Relaxed point defects in Mg2H4As2O9 (P21/c)

Each is one defect in a periodic cell, named by the atoms that it adds and removes. Nearby atoms may have rearranged, and its site needn't be the most stable one. Unless it was free, the lattice is the bulk crystal's, which may come from another functional.

One interstitial Zn atom (As16H32Mg16O72Zn), relaxed in r2SCAN with the lattice free:
137
Lattice="-6.0012 0.0154 7.6354 -13.0007 0.0479 0.0429 -19.447 -14.1231 0.0773" pbc="T T T"
O -10.155 -5.199 0.222
O -16.68 -5.258 0.293
As -25.625 -11.465 0.472
As -19.114 -11.479 0.483
O -24.446 -10.288 0.564
O -17.902 -10.333 0.612
O -3.625 -2.24 0.627
O -10.202 -2.13 0.609
Mg -8.13 -5.359 0.689
Mg -14.638 -5.411 0.756
O -11.738 -7.485 0.944
O -24.845 -12.92 1.048
H -11.073 -1.952 1.008
H -7.79 -0.159 1.022
Mg -22.423 -10.49 1.114
Mg -15.907 -10.543 1.114
O -18.181 -7.556 1.051
H -4.515 -2.168 1.055
O -31.396 -12.907 1.181
As -11.323 -5.901 1.195
O -12.991 -2.134 1.206
As -17.829 -5.959 1.296
O -12.695 -4.942 1.326
O -6.265 -2.349 1.292
H -13.798 -0.331 1.314
H -2.302 -0.136 1.334
O -19.215 -5.043 1.431
H -16.037 -2.457 1.394
H -9.635 -2.353 1.359
O -20.903 -13.794 1.485
O -26.922 -11.116 1.476
O -20.396 -11.02 1.486
H -13.588 -7.444 1.945
O -14.474 -7.051 1.979
O -21.098 -6.985 1.988
O -7.746 -0.051 1.996
H -20.222 -7.377 2.098
H -7.138 -0.778 2.233
H -15.091 -7.761 2.257
H -21.74 -7.671 2.26
H -19.467 -9.687 2.505
O -15.021 -4.127 2.488
O -8.505 -4.128 2.478
O -29.221 -12.022 2.58
O -22.784 -11.988 2.561
H -25.909 -9.72 2.574
As -24.152 -12.952 2.706
O -22.544 -9.213 2.733
O -15.939 -9.247 2.696
H -18.249 -8.774 2.74
As -30.615 -12.933 2.764
O -10.57 -5.952 2.789
Mg -13.021 -3.553 2.84
H -24.627 -8.921 2.897
O -17.049 -5.94 2.876
Mg -19.539 -3.565 2.863
O -4.392 -0.411 2.9
Mg -20.837 -12.393 3.094
O -10.926 -0.373 3.103
O -18.984 -9.211 3.206
Mg -27.356 -12.508 3.26
O -25.438 -9.279 3.299
O -17.535 -3.296 3.339
O -11.008 -3.329 3.255
As -9.822 -4.502 3.447
As -16.329 -4.453 3.497
O -25.326 -12.226 3.66
O -31.752 -12.14 3.735
As -14.769 -1.321 3.874
O -6.717 -1.812 4.021
O -13.187 -2.007 4.202
As -28.596 -9.609 4.308
As -22.137 -9.632 4.288
O -20.924 -10.795 4.415
O -33.907 -13.754 4.53
O -27.439 -10.82 4.48
O -12.976 -4.871 4.523
Mg -11.212 -1.794 4.541
O -19.5 -4.787 4.564
Mg -17.681 -1.616 4.568
O -27.805 -13.722 4.85
Mg -18.891 -10.473 4.847
O -21.416 -8.16 4.913
O -27.862 -8.15 4.943
H -13.822 -5.204 4.869
Mg -25.42 -10.575 4.955
H -20.305 -5.11 5.004
As -7.905 -1.183 5.025
O -22.495 -4.879 5.066
O -15.933 -4.841 5.065
O -9.245 -2.172 5.132
H -12.644 -4.301 5.239
O -15.777 -1.933 5.171
O -29.917 -9.968 5.297
O -23.422 -10.035 5.305
H -19.008 -4.304 5.256
H -29.526 -13.761 5.514
H -23.307 -6.346 5.499
H -16.764 -6.308 5.501
H -18.282 -6.615 5.621
O -17.409 -7.025 5.704
H -24.82 -6.62 5.706
Zn -32.485 -13.675 5.762
O -23.95 -7.045 5.762
O -10.92 0.01 5.826
O -4.616 -0.033 5.788
H -24.634 -13.415 6.151
H -36.198 -14.002 6.32
O -18.106 -2.97 6.265
O -11.55 -2.915 6.304
H -28.849 -11.372 6.38
H -22.539 -11.364 6.405
O -25.768 -9.124 6.437
O -19.262 -9.106 6.351
O -32.116 -11.845 6.537
As -27.115 -8.125 6.544
As -20.632 -8.14 6.497
O -25.507 -11.913 6.567
H -34.092 -11.778 6.627
Mg -15.984 -3.371 6.584
O -7.15 -1.177 6.609
Mg -22.611 -3.552 6.689
H -27.565 -12.137 6.758
O -20.249 -6.562 6.752
O -26.719 -6.547 6.788
H -10.772 -0.038 6.784
O -21.942 -11.79 7.049
Mg -23.837 -8.643 7.035
Mg -17.34 -8.623 6.976
O -13.353 -0.867 7.041
O -28.402 -11.805 7.126
O -20.588 -3.751 7.168
O -14.038 -3.605 7.195
As -19.384 -2.591 7.295
As -12.818 -2.443 7.347
O -21.788 -8.858 7.479
O -28.313 -8.813 7.503
